Relaxed structures from a DFT study of these cases:
- W on Ga's site with added H near the interface of amorphous HfO2 on amorphous InGa3Zn2O8
- W on Ga's site near the interface of amorphous HfO2 on amorphous InGa3Zn2O8

They can include metastable forms and reference structures, such as a clean host or a free molecule. Learned potentials proposed many of the starting structures, and made any amorphous part.

A periodic cell (Ga29Hf40In10O160WZn20, charge +3), relaxed in r2SCAN:
260
Lattice="11 0 0 0 11 0 0 0 25.96" pbc="T T T"
Ga 0.883 4.888 0.139
O 0.659 1.464 0.53
Ga 1.819 9.399 0.567
O 4.372 10.959 0.654
O 4.507 5.727 0.837
O 0.513 8.111 0.832
O 10.271 5.84 0.926
O 3.432 8.466 0.948
Zn 4.823 1.863 0.951
In 9.721 2.425 1.055
O 7.718 9.954 1.296
O 1.823 5.595 1.62
Zn 7.284 0.819 1.711
O 7.191 5.83 1.681
Zn 7.125 7.953 1.749
In 9.809 9.802 1.826
O 1.046 10.389 1.958
O 3.221 1.994 2.142
O 6.203 2.648 2.129
Zn 5.67 4.576 2.068
Ga 4.531 9.788 2.119
Ga 1.446 1.327 2.239
Ga 0.478 6.816 2.246
O 9.079 7.793 2.299
Zn 2.683 3.872 2.375
O 9.367 0.849 2.474
O 8.94 3.675 2.537
Ga 8.915 5.556 2.47
In 3.445 6.81 2.528
O 0.851 3.167 2.687
O 5.28 8.096 2.839
O 5.805 0.071 3.029
O 1.662 7.855 3.226
O 3.973 4.836 3.485
O 3.353 10.19 3.487
Zn 7.557 2.826 3.584
O 10.579 5.836 3.561
Zn 4.088 1.053 3.72
Ga 1.502 9.672 3.73
O 10.341 9.593 4.032
O 1.15 0.732 4.091
Ga 0.282 4.207 4.106
O 8.139 6.063 4.178
In 10.07 0.793 4.501
In 9.168 7.855 4.471
Ga 6.79 10.639 4.507
Ga 5.565 7.874 4.672
O 7.207 8.878 4.7
O 3.554 6.997 4.844
O 8.019 1.024 4.926
O 6.545 3.539 5.016
O 10.298 3.02 5.129
O 3.564 2.005 5.269
Ga 3.388 5.165 5.295
O 1.505 4.935 5.415
Ga 7.23 5.152 5.434
O 5.891 6.376 5.649
O 1.716 9.463 5.651
O 5.89 0.265 6.006
In 1.913 1.004 6.054
Zn 5.003 2.928 6.109
Ga 2.884 8.146 6.094
O 4.677 8.734 6.329
O 10.109 7.476 6.437
O 10.702 0.17 6.502
Zn 0.043 9.227 6.668
Ga 7.457 1.197 6.758
Zn 0.716 6.113 6.834
Ga 10.476 3.239 6.921
O 4.076 4.532 6.922
O 8.114 5.122 7.047
Ga 4.813 10.377 7.16
Zn 5.684 7.206 7.329
O 3.139 0.057 7.526
O 0.936 2.247 7.463
O 6.253 2.389 7.547
O 9.009 2.276 7.586
O 2.131 7.306 7.573
Ga 8.904 6.693 7.795
O 7.462 7.861 7.815
O 8.267 10.773 7.753
O 10.643 4.778 7.947
Ga 9.916 0.587 8.153
In 7.633 3.716 8.611
O 0.47 9.803 8.668
O 5.791 10.365 8.716
O 4.727 6.673 8.837
Ga 7.475 9.42 8.77
Ga 4.193 4.681 8.853
Zn 1.841 2.74 9.006
Ga 2.231 10.39 8.993
Zn 5.415 1.54 9.124
O 10.425 6.933 9.085
O 3.747 2.855 9.288
Ga 2.855 7.322 9.378
O 8.347 5.76 9.522
O 3.468 9.14 9.569
O 5.933 4.448 9.775
W 10.281 5.152 9.948
O 2.84 5.542 9.928
O 9.843 0.834 9.985
O 7.173 2.045 9.97
Ga 10.802 8.604 9.982
O 8.969 9.077 10.036
O 1.912 0.883 10.056
O 0.821 3.99 10.189
In 6.36 6.479 10.231
O 6.499 8.612 10.4
O 9.222 3.732 10.497
O 1.416 7.858 10.621
Ga 4.947 9.798 10.597
O 4.948 0.654 10.802
Ga 8.275 0.954 10.95
Zn 0.401 0.369 11.093
In 3.405 1.831 11.317
Zn 6.691 3.228 11.415
Ga 1.989 4.836 11.493
O 10.657 5.809 11.538
Ga 7.982 8.924 11.601
O 5.155 6.5 11.924
O 0.013 9.55 11.868
O 3.433 3.786 12.003
O 7.649 10.644 12.101
O 4.668 9.396 12.377
O 8.012 2.035 12.507
In 9.827 3.074 12.499
Ga 1.13 8.049 12.483
O 10.76 1.228 12.674
Ga 4.685 4.938 12.666
O 2.032 6.242 12.806
O 2.569 0.875 12.942
O 7.692 7.739 12.909
O 0.896 3.722 12.987
O 6.134 3.892 13.041
Zn 5.737 7.964 13.136
Zn 10.274 10.408 13.444
O 10.661 7.481 13.588
Zn 3.439 10.192 13.564
O 9.374 4.59 13.774
Hf 0.19 5.573 13.905
O 2.156 8.595 13.984
Hf 7.174 0.808 14.084
Hf 1.287 1.898 14.11
Zn 8.875 7.356 14.42
O 4.322 5.177 14.5
O 8.777 10.694 14.625
Hf 3.195 6.916 14.737
O 5.42 1.847 14.83
O 4.996 7.854 14.915
O 0.482 0.041 15.077
O 10.546 2.479 15.121
Hf 5.748 3.867 15.153
O 6.113 10.441 15.239
O 1.658 5.663 15.325
O 8.035 2.12 15.364
O 2.428 2.615 15.526
O 3.173 10.569 15.456
O 7.288 4.997 15.677
O 10.147 5.83 15.734
Hf 9.179 4.004 15.836
Hf 9.7 0.877 16.02
O 8.046 7.903 16.029
Hf 1.492 9.527 16.167
Hf 4.69 0.58 16.314
Hf 6.211 8.714 16.414
O 2.696 7.702 16.565
O 0.028 8.077 16.697
O 0.128 3.949 17.099
O 5.36 3.923 17.112
Hf 0.757 6.195 17.096
Hf 1.988 3.08 17.373
O 10.138 10.368 17.387
O 5.511 7.162 17.586
O 4.854 9.778 17.63
O 6.11 1.159 17.654
O 8.523 4.258 17.727
Hf 9.174 8.455 17.718
O 3.593 1.766 17.843
O 9.529 1.836 17.811
Hf 6.881 5.549 17.817
O 7.479 9.601 17.911
O 2.156 10.045 17.894
O 2.322 4.961 18.027
Hf 3.68 8.084 18.427
O 1.088 1.652 18.504
O 8.272 6.812 18.636
Hf 5.356 2.77 18.838
Hf 10.123 3.613 18.912
O 10.805 5.727 18.892
O 1.696 7.525 19.001
Hf 10.223 0.413 19.151
Hf 2.756 0.431 19.341
Hf 6.585 10.965 19.271
O 6.198 4.671 19.476
O 10.163 8.409 19.518
O 3.889 6.47 19.693
O 7.023 2.057 19.828
O 4.72 0.921 19.983
Hf 1.829 5.641 19.959
O 3.414 9.428 20.042
O 8.508 10.782 20.075
O 0.873 3.836 20.241
O 0.849 10.739 20.181
O 8.947 4.504 20.295
O 9.99 2.043 20.398
O 4.214 3.428 20.416
Hf 9.486 6.485 20.443
Hf 0.951 8.748 20.541
O 6.222 9.757 20.918
O 2.42 1.554 21.109
Hf 4.771 5.32 21.191
Hf 7.616 3.306 21.285
O 0.43 6.757 21.282
O 8.091 7.673 21.313
Hf 0.629 2.264 21.539
O 2.704 5.599 21.771
Hf 8.169 9.623 21.792
Hf 4.437 9.038 21.872
O 10.327 9.425 21.935
Hf 4.25 2.002 22.009
O 6.651 4.924 22.021
O 5.322 7.178 22.032
O 2.34 8.433 22.099
O 6.253 2.158 22.494
O 9.152 5.729 22.504
O 4.285 10.955 22.527
O 8.755 2.795 22.878
O 4.258 3.963 22.893
Hf 7.256 6.701 22.97
O 0.563 3.461 23.128
Hf 1.683 6.782 23.099
O 0.46 0.941 23.252
O 7.179 8.745 23.441
O 8.712 10.758 23.464
Hf 10.697 10.153 23.741
Hf 9.724 4.335 23.816
O 3.21 1.723 24.02
O 0.417 8.231 23.999
O 4.252 8.906 24.043
Hf 7.138 2.204 24.384
O 3.113 6.337 24.448
O 0.319 5.802 24.481
O 5.779 5.951 24.508
Hf 3.973 10.858 24.563
O 6.111 0.32 24.667
Hf 1.32 2.147 24.718
Hf 4.176 4.468 24.771
O 8.441 6.709 24.761
O 8.081 3.949 24.994
O 1.925 10.413 25.006
Hf 7.518 9.942 25.125
O 5.47 3.005 25.381
Hf 10.204 7.374 25.384
Hf 4.625 7.453 25.414
O 10.705 3.503 25.518
O 2.367 3.81 25.529
O 9.627 9.438 25.48
Zn 7.248 5.478 25.784
O 8.222 1.299 25.892
O 6.29 8.391 25.945

A periodic cell (Ga29Hf40In10O160WZn20, charge +1, net moment 2 μB), relaxed in r2SCAN:
260
Lattice="11 0 0 0 11 0 0 0 25.96" pbc="T T T"
Ga 0.888 4.896 0.166
O 0.633 1.453 0.499
Ga 1.828 9.365 0.557
O 4.372 10.958 0.632
O 0.629 7.987 0.738
O 4.51 5.721 0.801
Zn 4.804 1.869 0.949
O 10.261 5.821 0.935
O 3.463 8.464 0.93
In 9.662 2.433 1.019
O 7.681 9.958 1.316
Zn 7.255 0.83 1.733
O 1.822 5.577 1.652
O 7.181 5.836 1.676
Zn 7.134 7.945 1.773
In 9.775 9.847 1.848
O 0.996 10.356 1.91
O 3.194 1.987 2.116
O 6.205 2.643 2.102
Zn 5.658 4.588 2.127
Ga 4.531 9.79 2.108
Ga 1.409 1.33 2.215
Ga 0.453 6.812 2.248
O 9.135 7.814 2.256
Zn 2.679 3.859 2.417
O 9.336 0.882 2.469
O 8.909 3.667 2.528
Ga 8.906 5.539 2.47
In 3.429 6.825 2.519
O 0.837 3.172 2.679
O 5.283 8.099 2.825
O 5.772 0.074 3.034
O 1.629 7.868 3.207
O 3.312 10.186 3.437
O 3.991 4.855 3.467
Zn 7.546 2.801 3.6
O 10.554 5.828 3.565
Zn 4.046 1.035 3.714
Ga 1.458 9.685 3.716
O 1.13 0.732 4.05
O 10.321 9.624 4.017
Ga 0.288 4.21 4.117
O 8.094 6.118 4.126
In 10.055 0.824 4.515
In 9.179 7.869 4.478
Ga 6.771 10.653 4.513
Ga 5.559 7.897 4.67
O 7.209 8.893 4.67
O 3.545 7.029 4.814
O 7.992 1.056 4.918
O 6.482 3.591 4.953
O 10.29 3.034 5.134
O 3.536 2.01 5.244
Ga 3.397 5.196 5.29
O 1.515 4.96 5.394
Ga 7.207 5.184 5.389
O 1.702 9.491 5.628
O 5.869 6.399 5.652
O 5.885 0.259 6.018
In 1.892 0.999 6.051
Zn 4.979 2.927 6.089
Ga 2.879 8.182 6.075
O 4.675 8.757 6.322
O 10.114 7.495 6.432
O 10.698 0.179 6.498
Zn 0.049 9.235 6.704
Ga 7.453 1.182 6.777
Zn 0.721 6.131 6.848
Ga 10.462 3.269 6.936
O 4.074 4.541 6.901
O 8.145 5.124 6.957
Ga 4.809 10.389 7.2
Zn 5.682 7.236 7.34
O 0.923 2.259 7.446
O 3.123 0.061 7.523
O 6.23 2.385 7.522
O 2.117 7.357 7.549
O 8.998 2.292 7.591
O 8.29 10.773 7.748
Ga 8.937 6.67 7.8
O 7.476 7.852 7.823
O 10.632 4.823 7.938
Ga 9.928 0.609 8.169
In 7.56 3.763 8.518
O 0.455 9.816 8.686
O 5.827 10.387 8.729
Ga 4.14 4.677 8.835
O 4.683 6.689 8.826
Ga 7.498 9.418 8.775
Zn 1.794 2.7 9.032
Ga 2.231 10.388 9.004
O 10.418 6.929 9.14
Zn 5.426 1.613 9.177
O 3.72 2.844 9.261
O 8.305 5.71 9.443
Ga 2.853 7.346 9.352
O 3.514 9.159 9.516
O 5.884 4.468 9.718
O 2.713 5.537 9.816
O 9.833 0.882 10.009
O 7.2 2.13 9.975
W 10.245 5.084 9.964
Ga 10.807 8.573 9.997
O 1.913 0.853 10.093
O 8.972 9.116 10.052
In 6.347 6.484 10.188
O 0.735 3.786 10.251
O 6.5 8.611 10.407
O 1.49 7.947 10.629
Ga 4.959 9.82 10.59
O 4.942 0.672 10.814
O 9.059 3.929 10.834
Ga 8.238 0.975 10.949
Zn 0.377 0.329 11.09
In 3.399 1.874 11.314
Zn 7.012 3.442 11.43
Ga 1.879 4.901 11.414
O 0.057 5.735 11.547
Ga 7.978 8.939 11.607
O 3.357 3.854 11.931
O 5.184 6.477 11.915
O 10.992 9.518 11.889
O 7.591 10.661 12.097
O 4.66 9.373 12.363
O 8.084 2.021 12.545
In 9.95 3.019 12.531
Ga 1.157 8.033 12.492
Ga 4.657 4.911 12.618
O 10.832 1.162 12.726
O 2.158 6.292 12.873
O 7.712 7.779 12.945
O 2.644 0.906 12.979
O 6.124 3.879 13.009
Zn 5.745 7.946 13.116
O 0.955 3.64 13.158
Zn 3.458 10.195 13.549
Zn 10.284 10.368 13.474
O 10.689 7.461 13.597
O 9.432 4.56 13.786
Hf 0.246 5.549 13.882
O 2.149 8.627 14.033
Hf 7.181 0.815 14.059
Hf 1.331 1.85 14.167
Zn 8.912 7.35 14.431
O 4.346 5.16 14.483
O 8.766 10.693 14.626
Hf 3.212 6.886 14.71
O 5.43 1.85 14.82
O 5.005 7.853 14.906
Hf 5.785 3.871 15.11
O 0.459 10.992 15.134
O 10.56 2.432 15.181
O 1.684 5.648 15.342
O 6.113 10.453 15.254
O 8.033 2.128 15.368
O 3.189 10.595 15.451
O 2.482 2.578 15.583
O 7.311 5.012 15.653
O 10.172 5.84 15.73
Hf 9.212 4.003 15.815
Hf 9.67 0.862 16.042
O 8.05 7.916 16.033
Hf 1.537 9.498 16.129
Hf 4.696 0.607 16.301
Hf 6.205 8.716 16.403
O 2.702 7.68 16.571
O 0.03 8.1 16.709
O 5.402 3.901 17.09
O 0.137 3.952 17.102
Hf 0.766 6.212 17.081
Hf 1.99 3.081 17.395
O 10.054 10.373 17.442
O 5.508 7.154 17.576
O 4.845 9.767 17.63
O 6.109 1.145 17.671
O 8.531 4.262 17.705
Hf 9.163 8.457 17.725
O 9.52 1.84 17.842
Hf 6.883 5.542 17.791
O 3.598 1.775 17.879
O 7.449 9.576 17.947
O 2.168 10.046 17.88
O 2.332 4.964 18.037
Hf 3.682 8.088 18.411
O 1.078 1.652 18.521
O 8.268 6.803 18.632
Hf 5.363 2.774 18.833
Hf 10.116 3.613 18.899
O 10.81 5.732 18.882
O 1.696 7.532 19.003
Hf 10.213 0.42 19.175
Hf 2.749 0.424 19.34
Hf 6.575 10.957 19.291
O 6.175 4.687 19.455
O 10.16 8.401 19.529
O 3.889 6.483 19.703
O 7.023 2.058 19.832
O 4.718 0.913 20.001
Hf 1.828 5.648 19.952
O 3.407 9.424 20.047
O 8.497 10.787 20.099
O 0.864 3.847 20.237
O 0.852 10.728 20.174
O 8.92 4.499 20.255
O 9.97 2.057 20.432
O 4.214 3.426 20.411
Hf 9.486 6.476 20.42
Hf 0.951 8.743 20.54
O 6.226 9.756 20.962
O 2.403 1.569 21.108
Hf 4.773 5.315 21.181
Hf 7.642 3.291 21.293
O 0.431 6.757 21.277
O 8.094 7.669 21.299
Hf 0.618 2.299 21.552
O 2.699 5.591 21.767
Hf 8.185 9.613 21.808
Hf 4.427 9.027 21.871
O 10.332 9.449 21.934
Hf 4.241 1.997 22.001
O 6.654 4.904 22.007
O 5.341 7.173 22.031
O 2.334 8.427 22.112
O 9.162 5.695 22.435
O 6.25 2.142 22.481
O 4.245 10.946 22.515
O 8.728 2.83 22.929
O 4.257 3.96 22.887
Hf 7.28 6.673 22.947
O 0.521 3.49 23.139
Hf 1.674 6.767 23.098
O 0.457 0.95 23.252
O 7.291 8.689 23.49
O 8.722 10.764 23.476
Hf 10.704 10.155 23.751
Hf 9.669 4.403 23.887
O 3.186 1.719 24.017
O 0.359 8.207 23.961
O 4.291 8.903 24.033
Hf 7.125 2.171 24.376
O 3.133 6.349 24.423
O 0.332 5.802 24.498
O 5.804 5.933 24.489
O 6.094 0.292 24.624
Hf 3.947 10.851 24.552
Hf 1.296 2.182 24.709
O 8.526 6.469 24.706
Hf 4.177 4.468 24.771
O 1.914 10.355 24.976
O 8.09 3.853 25.113
Hf 7.522 9.962 25.151
O 5.455 2.983 25.352
Hf 4.657 7.443 25.407
Hf 10.198 7.373 25.398
O 10.707 3.514 25.53
O 2.364 3.825 25.515
O 9.629 9.415 25.502
Zn 7.213 5.415 25.799
O 8.203 1.211 25.863
O 6.342 8.354 25.928

A periodic cell (Ga29Hf40In10O160WZn20, charge +3), relaxed in r2SCAN:
260
Lattice="11 0 0 0 11 0 0 0 25.96" pbc="T T T"
Ga 0.849 4.908 0.124
O 0.612 1.487 0.547
Ga 1.794 9.419 0.554
O 4.328 10.973 0.654
O 4.488 5.74 0.816
Zn 4.807 1.87 0.945
O 10.257 5.857 0.936
O 0.461 8.158 0.857
O 3.401 8.475 0.933
In 9.684 2.456 1.051
O 7.69 9.982 1.296
O 1.811 5.611 1.6
Zn 7.267 0.852 1.699
O 7.174 5.833 1.688
Zn 7.075 7.96 1.719
In 9.793 9.85 1.78
Zn 5.658 4.578 2.033
O 1.058 10.422 1.955
O 3.197 2.008 2.124
Ga 4.494 9.79 2.103
Ga 1.424 1.349 2.236
O 6.185 2.656 2.164
Ga 0.486 6.829 2.247
O 9.021 7.801 2.238
Zn 2.647 3.882 2.305
O 9.341 0.889 2.468
Ga 8.91 5.571 2.47
In 3.449 6.804 2.488
O 8.93 3.695 2.557
O 0.831 3.181 2.717
O 5.25 8.091 2.836
O 5.769 0.086 2.978
O 1.69 7.858 3.216
O 4.01 4.786 3.412
O 3.345 10.202 3.5
Zn 7.532 2.883 3.602
O 10.589 5.857 3.561
Zn 4.072 1.072 3.691
Ga 1.488 9.685 3.707
O 10.323 9.651 3.952
O 1.147 0.765 4.104
Ga 0.25 4.22 4.13
O 8.161 6.046 4.207
In 9.076 7.944 4.349
Ga 6.748 10.631 4.436
In 10.062 0.837 4.487
Ga 5.522 7.843 4.675
O 7.137 8.879 4.684
O 3.597 6.905 4.813
O 8.008 0.958 4.923
O 3.595 2.076 5.229
O 10.242 3.091 5.196
O 6.669 3.53 5.167
Ga 3.444 5.049 5.203
O 1.58 4.837 5.4
Ga 7.312 5.172 5.523
O 1.652 9.38 5.599
O 5.994 6.419 5.721
O 5.845 0.216 5.944
In 1.917 1.136 6.033
Ga 2.791 8.048 5.996
Zn 5.047 2.898 6.133
O 9.79 7.822 6.3
O 4.585 8.672 6.301
O 10.727 0.266 6.511
Zn 10.984 9.299 6.572
Ga 7.443 1.059 6.736
O 4.121 4.544 6.881
Ga 10.423 3.229 7.012
Zn 1.144 5.627 7.131
Ga 4.737 10.34 7.076
O 8.185 5.194 7.224
O 1.031 2.428 7.408
Zn 5.452 7.141 7.358
O 3.053 10.996 7.427
Ga 8.817 6.941 7.534
O 2.085 7.239 7.526
O 6.232 2.226 7.554
O 8.982 2.178 7.575
O 8.254 10.663 7.775
O 10.745 4.743 8.132
Ga 9.907 0.479 8.194
O 7.243 7.693 8.155
In 7.554 3.539 8.551
O 0.354 9.801 8.619
O 5.689 10.334 8.636
Ga 4.161 4.604 8.831
O 4.534 6.628 8.901
O 10.143 7.05 8.91
Ga 7.346 9.422 8.856
Ga 2.173 10.299 8.896
Zn 1.755 2.636 9.097
Zn 5.371 1.436 9.155
O 3.761 2.784 9.203
Ga 2.716 7.225 9.358
O 6.012 4.563 9.577
O 3.353 9.046 9.555
O 2.526 5.347 9.698
W 9.914 5.419 9.92
O 1.935 0.716 10.007
O 9.884 0.842 10.023
O 9.225 3.741 9.969
Ga 10.695 8.692 10.003
O 7.093 2.029 10.078
O 8.883 9.18 10.124
In 6.285 6.591 10.165
O 8.371 6.118 10.496
O 1.23 7.719 10.524
O 6.422 8.736 10.486
Ga 4.778 9.754 10.639
O 4.849 0.577 10.793
O 1.088 3.143 10.827
Ga 8.315 0.976 10.98
Zn 0.476 0.378 11.16
In 3.333 1.853 11.248
Ga 1.996 4.702 11.448
O 10.905 5.4 11.39
Zn 6.907 3.246 11.551
Ga 7.903 9.003 11.697
O 3.613 3.835 11.832
O 0.067 9.53 11.84
O 5.124 6.572 11.864
In 10.311 3.033 12.194
O 7.639 10.753 12.212
O 8.362 2.155 12.433
Ga 1.135 7.953 12.432
O 4.545 9.252 12.375
Ga 4.753 4.99 12.591
O 2.058 6.183 12.741
O 10.984 1.176 12.848
O 2.793 0.814 12.946
O 6.293 4.105 13.027
O 7.682 7.867 13.044
Zn 5.738 7.949 13.172
O 1.214 3.647 13.343
O 10.62 7.323 13.376
Zn 10.431 10.316 13.51
Zn 3.498 10.114 13.635
O 9.696 4.251 13.788
Hf 0.291 5.491 13.932
O 2.13 8.52 13.981
Hf 7.402 0.81 14.142
Hf 1.585 1.835 14.151
O 4.318 5.226 14.411
Zn 8.947 7.388 14.48
O 5.724 2.014 14.749
Hf 3.222 6.93 14.749
O 8.94 10.661 14.705
O 4.984 7.913 14.942
Hf 5.759 4.005 15.114
O 0.595 10.807 15.053
O 6.158 10.589 15.247
O 8.475 2.131 15.323
O 1.695 5.659 15.386
O 3.029 2.386 15.496
O 3.326 10.502 15.517
O 7.35 5.058 15.631
O 10.104 5.924 15.632
O 0.375 2.208 15.749
Hf 9.154 4.073 15.851
O 8.009 7.962 16.044
Hf 9.952 0.835 16.111
Hf 4.592 0.939 16.14
Hf 1.58 9.448 16.198
Hf 6.192 8.844 16.441
O 2.765 7.688 16.599
O 0.035 8.083 16.696
O 5.402 3.959 17.074
O 10.975 4.112 17.08
Hf 0.71 6.186 17.126
Hf 1.835 2.986 17.163
O 10.16 10.364 17.48
O 5.956 1.199 17.602
O 5.524 7.173 17.555
O 8.456 4.241 17.741
Hf 9.16 8.479 17.713
O 9.528 1.815 17.872
O 3.501 1.851 17.882
Hf 6.859 5.588 17.854
O 4.946 9.717 17.896
O 7.509 9.67 17.892
O 2.141 10.109 17.907
O 2.203 4.812 18.029
Hf 3.719 8.062 18.462
O 1.053 1.796 18.563
O 8.265 6.837 18.644
Hf 5.268 2.817 18.827
Hf 10.084 3.63 18.936
O 10.77 5.751 18.93
O 1.681 7.491 18.973
Hf 6.413 10.93 19.208
Hf 10.071 0.399 19.254
Hf 2.675 0.505 19.337
O 6.131 4.714 19.483
O 10.15 8.432 19.522
O 3.869 6.432 19.672
O 6.918 2.076 19.79
O 4.628 0.939 19.99
Hf 1.797 5.605 19.95
O 3.271 9.41 20.085
O 8.354 10.797 20.098
O 0.777 10.78 20.181
O 8.886 4.532 20.295
O 9.889 2.062 20.448
O 4.162 3.45 20.436
O 0.744 3.893 20.36
Hf 9.468 6.516 20.463
Hf 0.974 8.767 20.498
O 6.116 9.742 20.9
O 2.356 1.584 21.15
Hf 4.741 5.327 21.211
Hf 7.572 3.289 21.257
O 0.413 6.798 21.277
O 8.031 7.685 21.309
Hf 0.56 2.274 21.564
O 2.669 5.626 21.768
Hf 8.068 9.635 21.789
Hf 4.363 9.056 21.88
O 10.238 9.462 21.914
Hf 4.2 2.018 22.008
O 6.63 4.924 22.023
O 5.266 7.189 22.038
O 2.271 8.468 22.146
O 6.213 2.166 22.491
O 9.134 5.765 22.518
O 4.238 10.975 22.532
O 8.71 2.813 22.879
O 4.224 3.978 22.904
Hf 7.216 6.709 22.965
Hf 1.627 6.801 23.088
O 0.534 3.464 23.163
O 0.393 0.954 23.277
O 7.102 8.754 23.447
O 8.629 10.775 23.463
Hf 10.616 10.163 23.712
Hf 9.691 4.345 23.808
O 3.176 1.75 24.034
O 0.349 8.25 24.002
O 4.2 8.929 24.043
Hf 7.108 2.227 24.374
O 3.064 6.343 24.448
O 0.273 5.826 24.488
O 5.745 5.966 24.502
Hf 3.932 10.885 24.564
O 6.069 0.35 24.68
Hf 1.281 2.147 24.73
Hf 4.133 4.48 24.778
O 8.391 6.752 24.773
O 8.05 3.975 24.995
O 1.896 10.449 25.01
Hf 7.463 9.958 25.122
O 5.446 3.033 25.402
Hf 10.156 7.396 25.397
Hf 4.583 7.469 25.38
O 10.668 3.523 25.522
O 9.576 9.465 25.477
O 2.333 3.814 25.559
Zn 7.213 5.502 25.78
O 8.191 1.332 25.888
O 6.232 8.421 25.953
